Relaxed structures: Cu(001) on TiO2-ended BaTiO3(001) (cubic perovskite structure)

The metal film is strained to fit the substrate, and the learned potential PET-MAD placed it. DFT then relaxed the substrate's upper half and the film's two nearest planes, with the rest of the film rigid.

The substrate's slab alone (15 Ba, 45 O and 15 Ti atoms), relaxed in r2SCAN+rVV10:
75
Lattice="3.9824 7.9648 0 -7.9648 3.9824 0 0 0 28.6571" pbc="T T F"
O -1.995 1.987 5.5
Ba -7.959 3.989 5.522
Ba -3.976 3.989 5.522
Ba 0.006 3.989 5.522
O -5.977 5.97 5.5
O -1.995 5.97 5.5
O 1.987 5.97 5.5
Ba -3.976 7.972 5.522
Ba 0.006 7.972 5.522
O -1.995 9.952 5.5
Ti -1.978 2.006 7.386
O -0.008 1.987 7.413
O -5.978 3.974 7.413
O -1.995 3.974 7.413
O 1.987 3.974 7.413
Ti -5.96 5.988 7.386
O -3.99 5.969 7.413
Ti -1.978 5.988 7.386
O -0.008 5.969 7.413
Ti 2.004 5.988 7.386
O -1.995 7.957 7.413
O 1.987 7.957 7.413
O -3.99 9.952 7.413
Ti -1.978 9.971 7.386
O -0.008 9.952 7.413
Ba 0 0 9.457
O -1.991 1.991 9.457
Ba -3.982 3.982 9.457
Ba 0 3.982 9.457
O -5.974 5.974 9.457
O -1.991 5.974 9.457
O 1.991 5.974 9.457
Ba -3.982 7.965 9.457
Ba 0 7.965 9.457
O -1.991 9.956 9.457
Ti -1.923 1.923 11.411
O -4.035 2.019 11.435
O -0.051 2.019 11.435
O -6.001 4.034 11.436
O -2.019 4.033 11.436
O 1.964 4.032 11.435
Ti -5.907 5.906 11.41
Ti -1.924 5.905 11.41
Ti 2.06 5.906 11.41
O -4.032 6.001 11.435
O -0.05 6.001 11.436
O -2.019 8.016 11.436
O 1.963 8.017 11.436
Ti -1.921 9.887 11.41
O -4.035 9.984 11.435
O -2.016 2.016 13.444
O -5.998 5.998 13.445
O -2.016 5.998 13.445
O 1.967 5.998 13.445
O -2.016 9.981 13.445
Ba -3.969 3.968 13.521
Ba 0.014 3.968 13.521
Ba 0.014 7.949 13.521
Ba -3.968 7.95 13.52
Ba -3.968 11.932 13.52
Ti -1.918 1.918 15.317
Ti -5.901 5.901 15.317
Ti -1.919 5.9 15.317
Ti 2.064 5.901 15.318
Ti -1.918 9.883 15.317
O -4.086 2.054 15.444
O -0.103 2.054 15.444
O -6.036 4.085 15.444
O -2.054 4.084 15.444
O 1.928 4.085 15.445
O -4.085 6.036 15.444
O -0.104 6.036 15.445
O -2.054 8.068 15.444
O 1.928 8.067 15.444
O -4.085 10.019 15.445

The substrate's slab alone (15 Ba, 45 O and 15 Ti atoms), relaxed in r2SCAN+rVV10:
75
Lattice="3.9824 7.9648 0 -7.9648 3.9824 0 0 0 28.6571" pbc="T T F"
O -1.995 1.987 5.5
Ba -7.959 3.989 5.522
Ba -3.976 3.989 5.522
Ba 0.006 3.989 5.522
O -5.977 5.97 5.5
O -1.995 5.97 5.5
O 1.987 5.97 5.5
Ba -3.976 7.972 5.522
Ba 0.006 7.972 5.522
O -1.995 9.952 5.5
Ti -1.978 2.006 7.386
O -0.008 1.987 7.413
O -5.978 3.974 7.413
O -1.995 3.974 7.413
O 1.987 3.974 7.413
Ti -5.96 5.988 7.386
O -3.99 5.969 7.413
Ti -1.978 5.988 7.386
O -0.008 5.969 7.413
Ti 2.004 5.988 7.386
O -1.995 7.957 7.413
O 1.987 7.957 7.413
O -3.99 9.952 7.413
Ti -1.978 9.971 7.386
O -0.008 9.952 7.413
Ba 0 0 9.457
O -1.991 1.991 9.457
Ba -3.982 3.982 9.457
Ba 0 3.982 9.457
O -5.974 5.974 9.457
O -1.991 5.974 9.457
O 1.991 5.974 9.457
Ba -3.982 7.965 9.457
Ba 0 7.965 9.457
O -1.991 9.956 9.457
Ti -1.984 1.983 11.404
O -0.005 1.992 11.428
O -5.975 3.987 11.428
O -1.993 3.987 11.428
O 1.989 3.987 11.428
Ti -5.966 5.966 11.404
O -3.988 5.975 11.428
Ti -1.984 5.966 11.404
O -0.005 5.975 11.428
Ti 1.998 5.966 11.404
O -1.993 7.97 11.428
O 1.989 7.97 11.428
Ti -1.984 9.948 11.404
O -3.988 9.957 11.428
O -0.005 9.957 11.428
O -2.004 2.003 13.434
O -5.986 5.985 13.434
O -2.004 5.985 13.434
O 1.979 5.985 13.434
O -2.004 9.968 13.434
Ba -3.972 3.971 13.506
Ba 0.011 3.971 13.506
Ba -3.972 7.953 13.506
Ba 0.011 7.953 13.506
Ba -3.972 11.936 13.506
Ti -1.914 1.913 15.31
Ti -5.897 5.895 15.31
Ti -1.914 5.895 15.31
Ti 2.068 5.895 15.31
Ti -1.914 9.878 15.31
O -4.082 2.05 15.436
O -0.1 2.051 15.436
O -6.034 4.081 15.436
O -2.052 4.081 15.436
O 1.931 4.081 15.436
O -4.082 6.033 15.436
O -0.1 6.033 15.436
O -2.052 8.064 15.436
O 1.931 8.064 15.436
O -4.082 10.015 15.436

The strained film alone (52 Cu atoms), relaxed in r2SCAN+rVV10:
52
Lattice="3.9824 7.9648 0 -7.9648 3.9824 0 0 0 28.6571" pbc="T T F"
Cu -0.297 0.228 17.676
Cu -1.522 2.372 17.676
Cu -4.892 3.291 17.676
Cu 0.622 3.598 17.676
Cu -2.747 4.517 17.676
Cu -6.117 5.436 17.676
Cu -0.603 5.742 17.676
Cu -3.973 6.661 17.676
Cu 1.541 6.968 17.676
Cu -1.828 7.887 17.676
Cu -5.198 8.806 17.676
Cu 0.316 9.112 17.676
Cu -3.054 10.031 17.676
Cu 0.164 1.913 19.461
Cu -3.206 2.832 19.461
Cu -6.576 3.751 19.461
Cu -1.062 4.058 19.461
Cu -4.431 4.977 19.461
Cu 1.083 5.283 19.461
Cu -2.287 6.202 19.461
Cu 3.227 6.508 19.461
Cu -5.657 7.121 19.461
Cu -0.143 7.427 19.461
Cu -3.512 8.346 19.461
Cu 2.002 8.653 19.461
Cu -1.368 9.572 19.461
Cu -0.296 0.229 21.312
Cu -1.521 2.374 21.312
Cu -4.891 3.293 21.312
Cu 0.623 3.599 21.312
Cu -2.746 4.518 21.312
Cu -6.116 5.437 21.312
Cu -0.602 5.743 21.312
Cu -3.972 6.662 21.312
Cu 1.542 6.969 21.312
Cu -1.827 7.888 21.312
Cu -5.197 8.807 21.312
Cu 0.317 9.113 21.312
Cu -3.053 10.032 21.312
Cu 0.164 1.914 23.093
Cu -3.206 2.833 23.093
Cu -6.576 3.752 23.093
Cu -1.062 4.058 23.093
Cu -4.431 4.977 23.093
Cu 1.083 5.284 23.093
Cu -2.287 6.203 23.093
Cu 3.227 6.509 23.093
Cu -5.657 7.122 23.093
Cu -0.143 7.428 23.093
Cu -3.512 8.347 23.093
Cu 2.002 8.653 23.093
Cu -1.368 9.572 23.093
